Relaxed structures: amorphous Ti88Si12 oxide

A learned potential made each cell by melting and quenching, and DFT then relaxed it at 0 K.

A cell of the glass, with its volume free (O66Si4Ti29), relaxed in r2SCAN+rVV10:
99
Lattice="10.4253 0 0 0 10.4253 0 0 0 10.4253" pbc="T T T"
Si 2.664 9.097 0.02
O 2.407 3.363 0.132
O 1.313 5.874 0.245
O 5.939 7.684 0.156
Ti 5.205 0.761 0.258
Ti 7.468 8.946 0.334
O 4.241 5.477 0.368
Si 8.125 4.475 0.527
O 3.842 10.098 0.535
Ti 10.194 7.021 0.613
O 8.056 2.839 0.663
O 9.509 9.085 0.685
O 7.05 0.3 0.915
Ti 0.917 4.301 0.966
O 9.529 5.099 1.113
O 6.889 5.214 1.204
O 1.478 1.367 1.275
O 2.045 8.357 1.321
Ti 5.443 6.331 1.407
O 4.939 1.528 1.947
O 7.613 8.261 2.052
Ti 8 1.663 2.198
O 10.299 7.331 2.445
O 9.75 2.128 2.643
O 4.668 7.481 2.65
Ti 9.248 8.802 2.736
Ti 0.893 1.314 2.926
O 1.146 4.537 2.853
O 4.918 5.094 2.934
O 0.45 9.932 2.907
Ti 1.941 8.787 3.11
O 7.017 2.728 3.175
O 3.145 10.071 3.227
O 8.153 0.08 3.281
Ti 4.296 1.123 3.549
O 2.509 2.195 3.527
O 2.238 6.977 3.795
Ti 6.068 4.166 3.902
O 7.564 5.259 3.967
Ti 4.109 6.606 4.134
Ti 1.27 5.429 4.365
O 4.753 2.852 4.461
O 5.542 10.419 4.525
O 9.245 8.66 4.618
Ti 7.404 9.684 4.76
O 3.07 5.011 5.006
O 10.008 6.047 5.011
O 6.896 7.915 5.023
Ti 2.962 3.051 5.103
O 9.059 3.565 5.152
Si 8.637 5.144 5.156
O 1.463 9.213 5.171
O 0.406 1.379 5.348
O 4.222 8.044 5.252
O 5.398 5.488 5.488
O 3.203 1.049 5.617
O 1.141 3.786 5.601
Si 10.273 2.811 5.917
Ti 4.485 9.696 6.047
Ti 10.344 8.08 6.102
O 7.873 0.066 6.268
Ti 1.528 0.1 6.353
Ti 6.303 6.957 6.405
O 7.828 5.553 6.523
O 1.367 7.023 6.756
O 3.661 3.141 6.855
O 5.374 0.824 7.092
Ti 4.214 5.026 7.093
O 5.811 8.849 7.128
O 9.105 7.615 7.25
O 9.755 2.722 7.442
O 0.217 9.646 7.352
O 3.175 9.938 7.369
O 4.512 6.803 7.456
Ti 3.767 1.487 7.71
Ti 6.983 0.109 7.885
O 1.911 1.622 8.119
O 10.288 5.496 8.308
O 6.749 6.929 8.294
O 5.215 4.389 8.392
O 2.782 5.054 8.428
Ti 8.501 6.196 8.365
Ti 1.364 6.388 8.45
O 7.408 1.669 8.668
Ti 5.17 7.992 8.856
Ti 8.924 2.604 9.041
O 8.243 9.486 8.962
Ti 10.105 9.552 9.249
O 8.144 4.453 9.292
O 0.565 7.84 9.424
O 3.369 8.018 9.442
O 5.788 9.806 9.37
O 9.928 0.991 9.528
O 4.424 2.022 9.465
Ti 3.859 4.131 9.701
O 1.552 10.098 9.789
Ti 1.273 1.703 9.892
O 0.069 3.203 10.099
O 8.581 6.993 10.078

A cell of the glass, with its volume free (O66Si4Ti29), relaxed in r2SCAN+rVV10:
99
Lattice="10.625 0 0 0 10.625 0 0 0 10.625" pbc="T T T"
O 5.972 0.907 0.002
O 3.963 10.225 0.03
O 5.886 3.456 0.506
Ti 7.187 7.377 0.54
O 9.743 10.35 0.455
O 4.707 5.964 0.551
O 8.968 7.732 0.594
Ti 2.313 9.429 0.689
Ti 10.194 1.374 0.842
O 0.838 8.273 0.808
O 6.252 8.885 0.824
Ti 1.755 4.365 0.889
O 8.45 2.333 0.97
O 3.134 3.281 1
O 1.584 0.528 1.127
Ti 5.344 10.438 1.312
O 0.646 3.098 1.623
Ti 5.542 4.662 1.729
O 6.987 6.017 1.8
O 1.87 5.867 1.917
Ti 2.672 1.734 2.003
O 4.224 1.007 2.268
Ti 0.281 7.344 2.338
O 2.943 9.101 2.3
O 9.73 6.016 2.368
O 9.851 1.453 2.809
O 6.976 3.792 2.911
O 6.784 0.87 3.001
O 4.221 4.532 3.031
Ti 8.206 5.259 3.097
O 10.07 8.79 3.079
Ti 8.119 2.243 3.177
O 5.388 9.471 3.246
Ti 2.925 5.695 3.497
O 4.033 7.104 3.463
Ti 0.312 2.92 3.604
O 9.338 3.835 3.626
O 1.868 1.64 3.652
O 1.29 7.265 3.935
Ti 3.79 8.821 3.942
O 1.609 4.263 4.027
Si 6.473 10.344 4.122
O 7.818 9.498 4.33
O 7.702 6.232 4.491
Ti 9.554 9.318 4.678
O 8.355 1.849 4.934
O 2.845 10.112 4.949
O 10.601 0.116 5.109
Ti 1.805 0.856 5.439
O 0.46 2.648 5.466
O 2.653 5.965 5.453
O 5.723 10.469 5.567
Ti 0.93 7.044 5.705
O 9.676 7.678 5.702
O 4.398 7.931 5.835
Ti 1.969 4.019 5.93
O 2.879 2.184 6.205
Ti 7.94 6.81 6.168
Ti 9.578 1.521 6.278
O 3.888 4.256 6.342
O 0.501 5.413 6.566
O 6.057 5.718 6.597
O 1.541 8.486 6.559
Ti 4.202 6.214 6.68
O 6.998 8.199 6.69
Ti 5.399 9.176 6.84
O 8.576 0.086 6.881
O 0.794 0.893 7.295
O 9.26 2.947 7.355
O 8.368 5.527 7.45
Ti 3.769 3.035 7.825
O 1.884 3.854 7.889
O 2.651 6.55 7.9
O 3.879 9.738 7.914
O 5.194 1.984 8.214
Si 8.883 4.198 8.263
O 6.293 10.119 8.334
Si 7.913 10.46 8.338
Ti 0.984 5.415 8.442
Ti 6.306 5.447 8.412
O 4.978 7.014 8.357
Ti 1.957 8.384 8.355
O 4.613 4.6 8.725
Si 1.306 0.963 8.826
O 2.883 1.48 8.911
O 0.448 7.471 8.866
O 8.719 9.183 8.924
Ti 4.63 0.403 9.04
O 7.48 3.878 9.064
O 8.08 1.19 9.189
O 10.104 4.693 9.212
O 1.316 9.968 9.337
O 7.109 6.578 9.584
Ti 3.772 6.367 9.713
O 0.354 1.829 9.806
O 2.089 5.318 9.974
O 2.969 8.002 10.009
Ti 9.982 8.748 10.144
Ti 7.173 2.358 10.304

A cell of the glass, with its volume free (O66Si4Ti29), relaxed in r2SCAN+rVV10:
99
Lattice="10.4976 0 0 0 10.4976 0 0 0 10.4976" pbc="T T T"
Ti 1.653 2.175 0.196
O 9.97 8.199 0.253
Ti 4.336 9.198 0.341
O 0.287 0.968 0.525
O 5.18 2.679 0.536
Ti 1.655 5.219 0.554
O 5.117 7.606 0.722
O 5.429 10.443 0.91
Ti 1.05 8.776 0.956
Ti 9.032 1.107 1.06
O 1.648 7.07 1.298
Ti 4.778 4.285 1.35
O 2.794 1.313 1.479
O 1.21 3.573 1.482
O 3.278 5.393 1.831
O 6.187 5.361 1.821
O 8.688 9.992 1.784
Ti 5.516 1.562 1.894
Si 5.965 6.953 1.989
O 3.263 9.007 2.007
O 7.371 7.693 2.088
O 7.338 1.747 2.152
O 9.657 2.404 2.404
O 0.938 9.763 2.443
Ti 3.154 7.172 2.585
Ti 2.472 0.205 2.847
Si 8.27 8.81 2.812
O 5.06 3.206 2.955
O 0.068 5.288 3.13
O 4.886 7.149 3.212
Ti 0.511 3.547 3.343
O 4.499 0.703 3.379
O 9.6 8.037 3.369
Ti 8.342 2.352 3.726
O 1.306 1.358 4.003
O 1.98 7.214 3.987
O 7.391 9.385 4.041
O 7.46 3.957 4.11
Ti 10.317 6.672 4.27
O 1.976 3.931 4.438
O 9.25 0.708 4.584
O 2.976 9.826 4.58
O 6.854 1.566 4.788
O 9.717 3.322 4.778
Ti 5.803 3.36 4.773
Si 0.323 0.703 5.128
O 4.608 4.81 5.091
Ti 4.366 0.415 5.169
O 8.928 6.056 5.274
O 6.482 6.998 5.534
Ti 2.263 8.351 5.482
O 0.714 9.655 5.544
Ti 7.682 10.488 5.471
O 4.303 2.274 5.632
Ti 3.031 3.869 5.839
O 3.939 7.868 5.897
O 0.645 7.186 5.989
O 5.743 9.959 5.986
Ti 8.346 4.32 6.055
Ti 4.882 6.378 6.107
O 8.861 8.873 6.296
O 6.647 3.751 6.399
O 0.248 1.383 6.562
Ti 7.825 7.312 6.644
O 2.869 5.545 6.847
O 3.378 0.289 6.982
O 2.19 2.867 7.1
O 0.256 4.779 7.173
Ti 0.012 8.863 7.232
O 7.632 0.423 7.336
O 8.826 2.981 7.358
O 7.922 5.65 7.489
O 1.992 8.346 7.465
Ti 0.282 2.909 7.566
Ti 1.218 6.197 7.586
Ti 5.976 9.894 7.835
Ti 3.858 1.908 7.932
O 4.372 3.655 7.88
O 5.248 6.119 7.881
O 6.901 8.349 7.932
O 5.623 1.339 8.371
O 10.072 7.267 8.357
O 0.554 10.078 8.407
Ti 7.461 2.105 8.472
Ti 2.441 9.927 8.484
Ti 3.772 5.072 8.832
O 4.488 9.4 8.929
Ti 6.761 5.47 9.073
O 7.127 3.761 9.219
O 2.181 6.098 9.239
O 2.781 1.25 9.269
O 0.534 2.806 9.281
O 8.203 1.372 9.92
Si 9.57 6.856 9.925
O 7.99 6.5 9.972
O 5.102 5.226 10.087
O 2.866 3.938 10.209
O 2.377 9.231 10.202
O 10.437 5.58 10.431
